Relaxed structures: Pnnm FeP2(101) on P-43m Cu3TaSe4(100)

2 cells of FeP2(101) on 2 of Cu3TaSe4(100), with [1-1-1] along [011]; the film is strained by +0.1% and +0.0% in the plane and +0.2% along its normal. The learned potential PET-MAD placed the film on the substrate, for up to three pairs of terminations. DFT then relaxed up to 6 Å on each side of the interface, with the rest of the substrate held and the rest of the film rigid, and the same atoms of each slab alone.

The interface (24 Cu, 40 Fe, 80 P, 32 Se and 8 Ta atoms), relaxed in r2SCAN+rVV10:
184
Lattice="5.6194 5.6194 0 -5.6194 5.6194 0 0 0 60.48" pbc="T T F"
Cu 2.8 2.812 7.763
Se 1.371 1.375 8.892
Se -1.388 4.231 8.855
Se 4.24 4.24 8.89
Se 1.387 7.006 8.851
Ta 2.807 8.429 10.188
Ta 2.806 2.809 10.338
Cu -0.005 2.867 10.289
Cu -2.756 5.614 10.285
Cu 2.743 5.622 10.286
Cu 0 8.363 10.286
Se 4.202 7.028 11.648
Se 1.39 4.224 11.727
Se -1.399 7.009 11.724
Se 1.407 9.823 11.65
Cu -2.81 2.81 13.085
Cu 2.81 2.81 13.085
Se 1.397 1.397 14.483
Se -1.397 4.222 14.483
Se 4.222 4.222 14.483
Se 1.397 7.017 14.483
Ta -2.81 2.81 15.895
Cu 0 2.81 15.895
Ta 2.81 2.81 15.895
Cu -2.81 5.619 15.895
Cu 2.81 5.619 15.895
Cu 0 8.429 15.895
Se -1.397 1.397 17.308
Se -4.222 4.222 17.308
Se 1.397 4.222 17.308
Se -1.397 7.017 17.308
Cu -2.81 2.81 18.705
Cu 2.81 2.81 18.705
Se 1.397 1.397 20.102
Se -1.397 4.222 20.102
Se 4.222 4.222 20.102
Se 1.397 7.017 20.102
Ta -2.81 2.81 21.514
Cu 0 2.81 21.514
Ta 2.81 2.81 21.514
Cu -2.81 5.619 21.514
Cu 2.81 5.619 21.514
Cu 0 8.429 21.514
Se -1.397 1.397 22.927
Se -4.222 4.222 22.927
Se 1.397 4.222 22.927
Se -1.397 7.017 22.927
Cu -2.815 8.418 24.344
Cu 2.794 8.415 24.275
Se 1.341 6.961 25.632
Se 1.394 1.403 25.746
Se -1.376 4.215 25.657
Se -1.382 9.783 25.752
Ta 2.788 8.385 26.981
Cu -2.759 5.608 27.096
Cu 2.742 5.566 27.061
Cu 0.005 2.847 27.154
Cu -0.026 8.298 27.164
Ta -2.809 8.403 27.194
Se 4.176 6.971 28.409
Se 1.4 9.834 28.413
Se 1.43 4.222 28.587
Se -1.446 6.976 28.634
Cu -2.558 3.103 29.68
P 0.68 0.897 30.981
P -0.659 3.733 30.965
P 0.69 6.501 31.072
P -0.591 9.323 31.091
Fe 1.418 4.473 31.222
Fe -1.317 7.292 31.247
Fe -1.32 1.664 31.349
Fe -4.221 4.489 31.298
P 2.191 2.423 31.538
P 3.502 5.248 31.533
P -2.115 5.242 31.606
P 2.176 7.999 31.685
P -0.632 2.447 33.233
P 0.721 5.249 33.222
P -4.904 5.244 33.253
P -0.635 8.066 33.259
Fe 1.453 3.177 33.609
Fe -1.365 5.995 33.631
Fe 4.25 5.968 33.638
Fe 1.455 8.793 33.66
P 3.506 3.923 34.035
P -3.43 6.73 34.037
P -2.104 3.921 34.053
P 2.198 6.717 34.058
P -0.63 1.117 35.598
P 0.715 3.921 35.606
P -0.626 6.731 35.614
P 0.713 9.548 35.617
Fe 1.449 1.858 36.009
Fe -1.362 4.669 36.008
Fe 4.258 4.669 36.008
Fe 1.449 7.478 36.009
P -2.091 2.593 36.416
P -3.441 5.408 36.413
P 2.179 5.408 36.413
P -2.091 8.213 36.416
P 0.715 2.621 37.979
P -0.631 5.434 37.978
P 4.989 5.434 37.978
P 0.715 8.241 37.979
Fe -1.362 3.359 38.387
Fe -4.171 6.169 38.388
Fe 1.449 6.168 38.388
Fe -1.362 8.979 38.387
P -3.441 4.099 38.792
P 2.179 4.099 38.792
P -2.091 6.903 38.794
P 3.528 6.903 38.794
P 0.715 1.312 40.357
P -0.631 4.125 40.357
P 0.715 6.931 40.357
P -0.631 9.744 40.357
Fe -1.362 2.05 40.766
Fe -4.171 4.859 40.766
Fe 1.449 4.859 40.766
Fe -1.362 7.67 40.766
P 2.179 2.789 41.17
P -2.091 5.594 41.173
P 3.528 5.594 41.173
P 2.179 8.409 41.17
P -0.631 2.816 42.736
P -4.905 5.622 42.736
P 0.715 5.622 42.736
P -0.631 8.435 42.736
Fe 1.449 3.55 43.145
Fe -1.362 6.36 43.144
Fe 4.258 6.36 43.144
Fe 1.449 9.169 43.145
P -3.441 7.1 43.549
P 2.179 7.099 43.549
P -2.091 4.285 43.552
P 3.528 4.285 43.552
P -0.631 1.506 45.114
P 0.715 4.313 45.115
P -0.631 7.126 45.114
P 0.715 9.932 45.115
Fe 1.449 2.24 45.524
Fe -1.362 5.051 45.523
Fe 4.258 5.051 45.523
Fe 1.449 7.86 45.524
P -2.091 2.975 45.93
P -3.441 5.79 45.928
P 2.179 5.79 45.928
P -2.091 8.595 45.93
P 0.715 3.003 47.493
P -0.631 5.816 47.493
P 4.989 5.816 47.493
P 0.715 8.623 47.493
Fe -1.362 3.741 47.902
Fe -4.171 6.551 47.902
Fe 1.449 6.551 47.902
Fe -1.362 9.361 47.902
P -3.441 4.481 48.306
P 2.179 4.481 48.306
P -2.091 7.285 48.309
P 3.528 7.285 48.309
P 0.702 1.682 49.864
P -0.613 4.49 49.864
P 0.702 7.301 49.864
P -0.612 10.11 49.864
Fe -1.353 2.441 50.248
Fe -4.176 5.254 50.248
Fe 1.444 5.254 50.248
Fe -1.353 8.06 50.248
P 2.17 3.172 50.652
P -2.078 5.979 50.656
P 3.541 5.979 50.656
P 2.17 8.791 50.652
P -0.602 3.139 52.414
P -4.925 5.951 52.413
P 0.694 5.951 52.413
P -0.602 8.759 52.414
Fe 1.503 3.896 52.551
Fe -1.408 6.705 52.554
Fe 4.212 6.705 52.554
Fe 1.503 9.515 52.551
P -2.135 4.697 52.895
P 3.484 4.697 52.895
P -3.387 7.511 52.896
P 2.232 7.511 52.896

The strained slab of Pnnm FeP2(101) alone (40 Fe and 80 P atoms), relaxed in r2SCAN+rVV10:
120
Lattice="5.6194 5.6194 0 -5.6194 5.6194 0 0 0 35.84" pbc="T T F"
P 0.655 0.928 6.953
P -0.6 3.737 6.955
P 0.656 6.546 6.953
P -0.6 9.356 6.955
Fe -1.321 1.723 7.293
Fe -4.244 4.533 7.292
Fe 1.377 4.532 7.292
Fe -1.32 7.341 7.292
P 2.185 2.472 7.497
P -2.129 5.282 7.498
P 3.49 5.282 7.497
P 2.185 8.092 7.497
P -0.637 2.438 9.214
P -4.927 5.247 9.214
P 0.693 5.247 9.214
P -0.638 8.056 9.214
Fe 1.445 3.157 9.602
Fe -1.389 5.967 9.602
Fe 4.23 5.967 9.602
Fe 1.444 8.777 9.602
P -2.118 3.911 10.008
P 3.502 3.911 10.008
P -3.446 6.721 10.007
P 2.173 6.722 10.006
P -0.646 1.115 11.567
P 0.702 3.926 11.568
P -0.645 6.734 11.567
P 0.702 9.545 11.568
Fe 1.433 1.86 11.978
Fe -1.377 4.67 11.978
Fe 4.242 4.67 11.978
Fe 1.433 7.479 11.978
P -2.107 2.594 12.385
P -3.456 5.409 12.382
P 2.163 5.409 12.382
P -2.107 8.214 12.385
P 0.699 2.622 13.948
P -0.646 5.435 13.948
P 4.973 5.435 13.948
P 0.699 8.242 13.948
Fe -1.377 3.361 14.356
Fe -4.186 6.17 14.357
Fe 1.433 6.17 14.357
Fe -1.377 8.98 14.356
P -3.456 4.1 14.761
P 2.163 4.1 14.761
P -2.107 6.904 14.764
P 3.513 6.904 14.764
P 0.699 1.313 16.326
P -0.646 4.126 16.326
P 0.699 6.932 16.326
P -0.646 9.745 16.326
Fe -1.377 2.051 16.735
Fe -4.186 4.86 16.735
Fe 1.433 4.86 16.735
Fe -1.377 7.671 16.735
P 2.163 2.791 17.139
P -2.107 5.595 17.142
P 3.513 5.595 17.142
P 2.163 8.41 17.139
P -0.646 2.817 18.705
P -4.92 5.623 18.705
P 0.699 5.623 18.705
P -0.646 8.436 18.705
Fe 1.433 3.551 19.114
Fe -1.377 6.361 19.113
Fe 4.242 6.361 19.113
Fe 1.433 9.17 19.114
P -2.107 4.286 19.521
P 3.513 4.286 19.521
P -3.456 7.101 19.518
P 2.163 7.101 19.518
P -0.646 1.508 21.084
P 0.699 4.314 21.084
P -0.646 7.127 21.084
P 0.699 9.933 21.084
Fe 1.433 2.242 21.493
Fe -1.377 5.052 21.492
Fe 4.242 5.052 21.492
Fe 1.433 7.861 21.493
P -2.107 2.976 21.899
P -3.456 5.791 21.897
P 2.163 5.791 21.897
P -2.107 8.596 21.899
P 0.699 3.004 23.462
P -0.646 5.817 23.462
P 4.973 5.817 23.462
P 0.699 8.624 23.462
Fe -1.377 3.743 23.871
Fe -4.186 6.552 23.871
Fe 1.433 6.552 23.871
Fe -1.377 9.362 23.871
P -3.456 4.482 24.275
P 2.163 4.482 24.275
P -2.107 7.286 24.278
P 3.513 7.286 24.278
P 0.686 1.683 25.833
P -0.628 4.491 25.834
P 0.686 7.302 25.833
P -0.628 10.111 25.834
Fe -1.368 2.442 26.218
Fe -4.191 5.255 26.217
Fe 1.428 5.255 26.217
Fe -1.368 8.061 26.218
P 2.154 3.173 26.621
P -2.094 5.98 26.625
P 3.526 5.98 26.625
P 2.154 8.792 26.621
P -0.617 3.14 28.384
P -4.941 5.952 28.382
P 0.679 5.952 28.382
P -0.617 8.76 28.384
Fe 1.488 3.897 28.52
Fe -1.423 6.706 28.523
Fe 4.196 6.706 28.523
Fe 1.488 9.516 28.52
P -2.151 4.698 28.864
P 3.468 4.698 28.864
P -3.403 7.513 28.865
P 2.217 7.513 28.865
